Relaxed structures: Fm-3m Xe(100) on Imma SiB3(010)

6 cells of Xe(100) on 2 of SiB3(010), with [011] along [100]; the film is strained by −3.5% and −4.5% in the plane and +4.8% along its normal. The learned potential PET-MAD placed the film on the substrate, for up to three pairs of terminations. DFT then relaxed up to 6 Å on each side of the interface, with the rest of the substrate held and the rest of the film rigid, and the same atoms of each slab alone.

The interface (192 B, 64 Si and 36 Xe atoms), relaxed in r2SCAN+rVV10:
292
Lattice="0 8.3524 0 -12.3993 0 0 0 0 60.48" pbc="T T F"
Si -6.38 2.188 7.843
Si -0.181 2.188 7.843
Si -8.672 2.213 8.247
Si -2.472 2.213 8.247
Si -6.202 0.407 9.238
Si -0.002 0.407 9.238
Si -9.319 4.143 9.196
Si -3.119 4.143 9.196
B -9.257 0.926 9.731
B -3.057 0.926 9.731
B -6.242 3.218 9.726
B -0.043 3.218 9.726
B -6.247 4.951 9.895
B -0.047 4.951 9.895
B -9.27 7.538 9.862
B -3.07 7.538 9.862
B -10.704 0.028 10.201
B -4.505 0.028 10.201
B -11.004 4.169 10.207
B -4.804 4.169 10.207
B -7.66 4.168 10.309
B -1.46 4.168 10.309
B -7.855 8.35 10.307
B -1.655 8.35 10.307
B -11.429 2.712 11.148
B -5.229 2.712 11.148
B -11.456 5.649 11.119
B -5.256 5.649 11.119
B -10.282 6.888 11.108
B -4.083 6.888 11.108
B -10.263 1.465 11.15
B -8.329 1.456 11.212
B -4.063 1.465 11.15
B -2.129 1.456 11.212
B -7.17 2.706 11.228
B -0.97 2.706 11.228
B -7.161 5.648 11.183
B -0.961 5.648 11.183
B -8.34 6.876 11.175
B -2.141 6.876 11.175
B -10.971 4.192 12.025
B -4.771 4.192 12.025
B -10.735 8.346 12.019
B -4.536 8.346 12.019
B -7.587 4.184 12.114
B -1.388 4.184 12.114
B -7.924 8.328 12.108
B -1.724 8.328 12.108
B -9.332 0.897 12.573
B -3.132 0.897 12.573
B -12.37 3.274 12.573
B -6.17 3.274 12.573
B -12.374 5.107 12.575
B -6.175 5.107 12.575
B -9.339 7.417 12.563
B -3.14 7.417 12.563
Si -9.285 4.177 13.105
Si -3.085 4.177 13.105
Si -6.223 8.349 13.101
Si -0.023 8.349 13.101
Si -9.693 1.936 14.288
Si -3.494 1.936 14.288
Si -12.005 2.24 14.288
Si -5.806 2.24 14.288
Si -12.005 6.112 14.288
Si -5.806 6.112 14.288
Si -9.693 6.417 14.288
Si -3.494 6.417 14.288
Si -6.215 0 15.484
Si -0.016 0 15.484
Si -9.284 4.176 15.484
Si -3.084 4.176 15.484
B -9.315 0.926 16.009
B -3.116 0.926 16.009
B -12.383 3.25 16.009
B -6.184 3.25 16.009
B -12.383 5.103 16.009
B -6.184 5.103 16.009
B -9.315 7.426 16.009
B -3.116 7.426 16.009
B -7.912 0 16.489
B -1.712 0 16.489
B -7.587 4.176 16.489
B -1.388 4.176 16.489
B -10.718 0 16.554
B -4.519 0 16.554
B -10.98 4.176 16.554
B -4.781 4.176 16.554
B -10.262 1.463 17.443
B -8.337 1.463 17.403
B -4.062 1.463 17.443
B -2.137 1.463 17.403
B -11.437 2.713 17.443
B -7.162 2.713 17.403
B -5.237 2.713 17.443
B -0.963 2.713 17.403
B -11.437 5.639 17.443
B -7.162 5.639 17.403
B -5.237 5.639 17.443
B -0.963 5.639 17.403
B -10.262 6.89 17.443
B -8.337 6.89 17.403
B -4.062 6.89 17.443
B -2.137 6.89 17.403
B -7.881 0 18.292
B -1.681 0 18.292
B -7.619 4.176 18.292
B -1.419 4.176 18.292
B -10.687 0 18.357
B -4.488 0 18.357
B -11.011 4.176 18.357
B -4.812 4.176 18.357
B -9.284 0.926 18.837
B -3.084 0.926 18.837
B -6.215 3.25 18.837
B -0.016 3.25 18.837
B -6.215 5.103 18.837
B -0.016 5.103 18.837
B -9.284 7.426 18.837
B -3.084 7.426 18.837
Si -12.383 0 19.363
Si -6.184 0 19.363
Si -9.315 4.176 19.363
Si -3.116 4.176 19.363
Si -8.905 1.936 20.559
Si -2.706 1.936 20.559
Si -6.594 2.24 20.559
Si -0.394 2.24 20.559
Si -6.594 6.112 20.559
Si -0.394 6.112 20.559
Si -8.905 6.417 20.559
Si -2.706 6.417 20.559
Si -12.383 0 21.755
Si -6.184 0 21.755
Si -9.315 4.176 21.755
Si -3.116 4.176 21.755
B -9.284 0.926 22.28
B -3.084 0.926 22.28
B -6.215 3.25 22.28
B -0.016 3.25 22.28
B -6.215 5.103 22.28
B -0.016 5.103 22.28
B -9.284 7.426 22.28
B -3.084 7.426 22.28
B -10.687 0 22.76
B -7.881 0 22.825
B -4.488 0 22.76
B -1.681 0 22.825
B -11.011 4.176 22.76
B -7.619 4.176 22.825
B -4.812 4.176 22.76
B -1.419 4.176 22.825
B -10.262 1.463 23.674
B -8.337 1.463 23.714
B -4.062 1.463 23.674
B -2.137 1.463 23.714
B -11.437 2.713 23.674
B -7.162 2.713 23.714
B -5.237 2.713 23.674
B -0.963 2.713 23.714
B -11.437 5.639 23.674
B -7.162 5.639 23.714
B -5.237 5.639 23.674
B -0.963 5.639 23.714
B -10.262 6.89 23.674
B -8.337 6.89 23.714
B -4.062 6.89 23.674
B -2.137 6.89 23.714
B -10.718 0 24.563
B -7.912 0 24.628
B -4.519 0 24.563
B -1.712 0 24.628
B -10.98 4.176 24.563
B -7.587 4.176 24.628
B -4.781 4.176 24.563
B -1.388 4.176 24.628
B -9.315 0.926 25.109
B -3.116 0.926 25.109
B -12.383 3.25 25.109
B -6.184 3.25 25.109
B -12.383 5.103 25.109
B -6.184 5.103 25.109
B -9.315 7.426 25.109
B -3.116 7.426 25.109
Si -6.215 0 25.634
Si -0.016 0 25.634
Si -9.284 4.176 25.634
Si -3.084 4.176 25.634
Si -9.693 1.936 26.83
Si -3.494 1.936 26.83
Si -12.005 2.24 26.83
Si -5.806 2.24 26.83
Si -12.005 6.112 26.83
Si -5.806 6.112 26.83
Si -9.693 6.417 26.83
Si -3.494 6.417 26.83
Si -9.265 4.196 28.028
Si -3.098 4.196 28.022
Si -6.213 8.342 28.041
Si -0.021 8.34 28.025
B -9.325 0.902 28.533
B -3.115 0.908 28.53
B -12.394 3.289 28.505
B -6.185 3.271 28.531
B -12.377 5.125 28.566
B -6.17 5.117 28.594
B -9.309 7.413 28.577
B -3.127 7.419 28.578
B -1.715 0.003 29.026
B -1.397 4.211 29.006
B -7.912 8.35 29.049
B -10.973 4.19 29.076
B -7.582 4.189 29.053
B -4.777 4.173 29.109
B -10.723 8.336 29.09
B -4.518 8.348 29.115
B -8.365 1.478 29.901
B -4.033 1.472 29.949
B -2.122 1.471 29.899
B -11.46 2.701 29.917
B -7.17 2.696 29.892
B -5.239 2.693 29.937
B -0.98 2.716 29.877
B -0.97 5.658 29.948
B -10.298 1.451 29.952
B -11.411 5.641 30.012
B -7.147 5.614 30.021
B -10.245 6.906 30.019
B -8.312 6.909 30.005
B -2.15 6.92 29.973
B -5.212 5.603 30.061
B -4.081 6.908 30.054
B -1.488 4.184 30.825
B -10.706 0.025 30.93
B -7.874 0.083 30.874
B -4.487 0.071 30.949
B -1.672 0.051 30.855
B -10.952 4.138 30.89
B -7.62 4.091 30.877
B -4.781 4.079 30.936
B -0.029 3.422 31.114
B -9.303 1.026 31.341
B -3.046 1.026 31.34
B -6.219 3.11 31.331
B -0.007 5.12 31.428
B -9.286 7.473 31.434
B -3.069 7.457 31.439
B -6.187 5.022 31.464
Si -0.016 7.859 31.813
Si -6.185 0.576 31.909
Si -9.304 3.596 31.917
Si -3.114 3.637 31.981
Si -2.378 5.835 32.621
Si -8.927 5.898 32.709
Si -6.649 6.62 32.703
Si -0.101 6.093 33.298
Xe -5.535 5.653 35.477
Xe -5.598 1.546 35.748
Xe -9.48 7.877 35.651
Xe -9.675 3.611 36.122
Xe -1.7 3.66 36.197
Xe -1.885 7.861 36.22
Xe -11.884 1.595 39.322
Xe -11.835 5.768 39.251
Xe -7.739 5.794 39.311
Xe -7.767 1.625 39.44
Xe -3.647 5.761 39.358
Xe -3.552 1.618 39.468
Xe -9.804 3.684 42.577
Xe -5.671 3.684 42.577
Xe -1.538 3.684 42.577
Xe -9.804 7.861 42.577
Xe -5.671 7.861 42.577
Xe -1.538 7.861 42.577
Xe -11.87 1.596 45.784
Xe -7.737 1.596 45.784
Xe -3.604 1.596 45.784
Xe -11.87 5.773 45.784
Xe -7.737 5.773 45.784
Xe -3.604 5.773 45.784
Xe -9.816 3.673 49.04
Xe -5.683 3.673 49.04
Xe -1.549 3.673 49.04
Xe -9.816 7.849 49.04
Xe -5.683 7.849 49.04
Xe -1.549 7.849 49.04
Xe -11.892 1.595 52.335
Xe -7.759 1.595 52.335
Xe -3.626 1.595 52.335
Xe -11.892 5.771 52.335
Xe -7.759 5.771 52.335
Xe -3.626 5.771 52.335

The slab of Imma SiB3(010) alone (192 B and 64 Si atoms), relaxed in r2SCAN+rVV10:
256
Lattice="0 8.3524 0 -12.3993 0 0 0 0 38.4" pbc="T T F"
Si -6.38 2.188 6.592
Si -0.181 2.188 6.592
Si -8.672 2.213 6.997
Si -2.472 2.213 6.997
Si -9.319 4.143 7.946
Si -3.119 4.143 7.946
Si -6.202 0.407 7.988
Si -0.002 0.407 7.988
B -9.257 0.926 8.481
B -3.057 0.926 8.481
B -6.242 3.218 8.476
B -0.043 3.218 8.476
B -6.247 4.951 8.645
B -0.047 4.951 8.645
B -9.27 7.538 8.612
B -3.07 7.538 8.612
B -10.704 0.028 8.951
B -4.505 0.028 8.951
B -11.004 4.169 8.956
B -4.804 4.169 8.956
B -7.66 4.168 9.059
B -1.46 4.168 9.059
B -7.855 8.35 9.056
B -1.655 8.35 9.056
B -10.263 1.465 9.9
B -4.063 1.465 9.9
B -11.429 2.712 9.898
B -5.229 2.712 9.898
B -11.456 5.649 9.869
B -7.161 5.648 9.933
B -5.256 5.649 9.869
B -0.961 5.648 9.933
B -10.282 6.888 9.858
B -8.34 6.876 9.925
B -4.083 6.888 9.858
B -2.141 6.876 9.925
B -8.329 1.456 9.962
B -2.129 1.456 9.962
B -7.17 2.706 9.977
B -0.97 2.706 9.977
B -10.971 4.192 10.775
B -4.771 4.192 10.775
B -10.735 8.346 10.769
B -4.536 8.346 10.769
B -7.587 4.184 10.864
B -1.388 4.184 10.864
B -7.924 8.328 10.858
B -1.724 8.328 10.858
B -9.332 0.897 11.322
B -3.132 0.897 11.322
B -12.37 3.274 11.322
B -6.17 3.274 11.322
B -12.374 5.107 11.324
B -6.175 5.107 11.324
B -9.339 7.417 11.312
B -3.14 7.417 11.312
Si -9.285 4.177 11.855
Si -3.085 4.177 11.855
Si -6.223 8.349 11.851
Si -0.023 8.349 11.851
Si -9.693 1.936 13.037
Si -3.494 1.936 13.037
Si -12.005 2.24 13.037
Si -5.806 2.24 13.037
Si -12.005 6.112 13.037
Si -5.806 6.112 13.037
Si -9.693 6.417 13.037
Si -3.494 6.417 13.037
Si -6.215 0 14.233
Si -0.016 0 14.233
Si -9.284 4.176 14.233
Si -3.084 4.176 14.233
B -9.315 0.926 14.759
B -3.116 0.926 14.759
B -12.383 3.25 14.759
B -6.184 3.25 14.759
B -12.383 5.103 14.759
B -6.184 5.103 14.759
B -9.315 7.426 14.759
B -3.116 7.426 14.759
B -7.912 0 15.239
B -1.712 0 15.239
B -7.587 4.176 15.239
B -1.388 4.176 15.239
B -10.718 0 15.304
B -4.519 0 15.304
B -10.98 4.176 15.304
B -4.781 4.176 15.304
B -10.262 1.463 16.193
B -8.337 1.463 16.153
B -4.062 1.463 16.193
B -2.137 1.463 16.153
B -11.437 2.713 16.193
B -7.162 2.713 16.153
B -5.237 2.713 16.193
B -0.963 2.713 16.153
B -11.437 5.639 16.193
B -7.162 5.639 16.153
B -5.237 5.639 16.193
B -0.963 5.639 16.153
B -10.262 6.89 16.193
B -8.337 6.89 16.153
B -4.062 6.89 16.193
B -2.137 6.89 16.153
B -7.881 0 17.042
B -1.681 0 17.042
B -7.619 4.176 17.042
B -1.419 4.176 17.042
B -10.687 0 17.107
B -4.488 0 17.107
B -11.011 4.176 17.107
B -4.812 4.176 17.107
B -9.284 0.926 17.587
B -3.084 0.926 17.587
B -6.215 3.25 17.587
B -0.016 3.25 17.587
B -6.215 5.103 17.587
B -0.016 5.103 17.587
B -9.284 7.426 17.587
B -3.084 7.426 17.587
Si -12.383 0 18.113
Si -6.184 0 18.113
Si -9.315 4.176 18.113
Si -3.116 4.176 18.113
Si -8.905 1.936 19.308
Si -2.706 1.936 19.308
Si -6.594 2.24 19.308
Si -0.394 2.24 19.308
Si -6.594 6.112 19.308
Si -0.394 6.112 19.308
Si -8.905 6.417 19.308
Si -2.706 6.417 19.308
Si -12.383 0 20.505
Si -6.184 0 20.505
Si -9.315 4.176 20.505
Si -3.116 4.176 20.505
B -9.284 0.926 21.03
B -3.084 0.926 21.03
B -6.215 3.25 21.03
B -0.016 3.25 21.03
B -6.215 5.103 21.03
B -0.016 5.103 21.03
B -9.284 7.426 21.03
B -3.084 7.426 21.03
B -10.687 0 21.51
B -4.488 0 21.51
B -11.011 4.176 21.51
B -4.812 4.176 21.51
B -7.881 0 21.575
B -1.681 0 21.575
B -7.619 4.176 21.575
B -1.419 4.176 21.575
B -10.262 1.463 22.424
B -4.062 1.463 22.424
B -11.437 2.713 22.424
B -5.237 2.713 22.424
B -11.437 5.639 22.424
B -5.237 5.639 22.424
B -10.262 6.89 22.424
B -4.062 6.89 22.424
B -8.337 1.463 22.464
B -2.137 1.463 22.464
B -7.162 2.713 22.464
B -0.963 2.713 22.464
B -7.162 5.639 22.464
B -0.963 5.639 22.464
B -8.337 6.89 22.464
B -2.137 6.89 22.464
B -10.718 0 23.313
B -4.519 0 23.313
B -10.98 4.176 23.313
B -4.781 4.176 23.313
B -7.912 0 23.378
B -1.712 0 23.378
B -7.587 4.176 23.378
B -1.388 4.176 23.378
B -9.315 0.926 23.858
B -3.116 0.926 23.858
B -12.383 3.25 23.858
B -6.184 3.25 23.858
B -12.383 5.103 23.858
B -6.184 5.103 23.858
B -9.315 7.426 23.858
B -3.116 7.426 23.858
Si -6.215 0 24.384
Si -0.016 0 24.384
Si -9.284 4.176 24.384
Si -3.084 4.176 24.384
Si -9.693 1.936 25.58
Si -3.494 1.936 25.58
Si -12.005 2.24 25.58
Si -5.806 2.24 25.58
Si -12.005 6.112 25.58
Si -5.806 6.112 25.58
Si -9.693 6.417 25.58
Si -3.494 6.417 25.58
Si -6.215 0.015 26.783
Si -0.015 0.015 26.783
Si -9.283 4.18 26.77
Si -3.083 4.18 26.769
B -9.329 0.933 27.305
B -3.129 0.933 27.305
B -12.389 3.259 27.282
B -6.189 3.258 27.282
B -12.369 5.104 27.31
B -6.169 5.104 27.311
B -9.316 7.444 27.305
B -3.116 7.444 27.305
B -7.916 0.025 27.775
B -1.716 0.025 27.775
B -10.972 4.169 27.845
B -7.589 4.194 27.764
B -4.772 4.169 27.845
B -1.39 4.194 27.764
B -10.72 8.35 27.858
B -4.521 8.35 27.858
B -8.343 1.471 28.692
B -2.143 1.471 28.691
B -11.452 2.696 28.714
B -7.185 2.712 28.665
B -5.252 2.695 28.713
B -0.986 2.713 28.665
B -7.157 5.654 28.679
B -0.958 5.655 28.679
B -10.243 6.895 28.748
B -8.326 6.915 28.687
B -4.043 6.895 28.748
B -2.126 6.916 28.686
B -10.279 1.449 28.757
B -4.079 1.449 28.756
B -11.412 5.638 28.751
B -5.212 5.638 28.751
B -7.861 0.03 29.599
B -1.661 0.03 29.599
B -7.692 4.196 29.582
B -1.492 4.197 29.582
B -10.949 4.157 29.663
B -4.75 4.156 29.662
B -10.687 8.333 29.703
B -4.487 8.333 29.703
B -6.229 3.441 29.89
B -0.03 3.442 29.89
B -9.266 0.94 30.107
B -3.066 0.942 30.108
B -6.216 5.143 30.185
B -0.016 5.145 30.185
B -9.242 7.421 30.159
B -3.042 7.42 30.157
Si -6.21 7.826 30.589
Si -0.011 7.825 30.59
Si -9.312 3.721 30.765
Si -3.113 3.712 30.764
Si -8.598 5.872 31.4
Si -2.393 5.867 31.393
Si -6.344 6.093 32.096
Si -0.141 6.091 32.098

The strained slab of Fm-3m Xe(100) alone (36 Xe atoms), relaxed in r2SCAN+rVV10:
36
Lattice="0 8.3524 0 -12.3993 0 0 0 0 30.24" pbc="T T F"
Xe -5.691 1.581 6.714
Xe -5.662 5.756 6.732
Xe -9.656 3.67 7.218
Xe -1.689 3.656 7.188
Xe -9.657 7.844 7.197
Xe -1.679 7.833 7.193
Xe -11.848 1.583 10.444
Xe -11.859 5.763 10.449
Xe -7.709 1.587 10.542
Xe -3.588 1.584 10.527
Xe -7.72 5.764 10.54
Xe -3.592 5.762 10.539
Xe -9.78 3.675 13.768
Xe -5.647 3.675 13.768
Xe -1.514 3.675 13.768
Xe -9.78 7.851 13.768
Xe -5.647 7.851 13.768
Xe -1.514 7.851 13.768
Xe -11.847 1.587 16.975
Xe -7.714 1.587 16.975
Xe -3.581 1.587 16.975
Xe -11.847 5.763 16.975
Xe -7.714 5.763 16.975
Xe -3.581 5.763 16.975
Xe -9.792 3.664 20.232
Xe -5.659 3.664 20.232
Xe -1.526 3.664 20.232
Xe -9.792 7.84 20.232
Xe -5.659 7.84 20.232
Xe -1.526 7.84 20.232
Xe -11.868 1.585 23.526
Xe -7.735 1.585 23.526
Xe -3.602 1.585 23.526
Xe -11.868 5.762 23.526
Xe -7.735 5.762 23.526
Xe -3.602 5.762 23.526
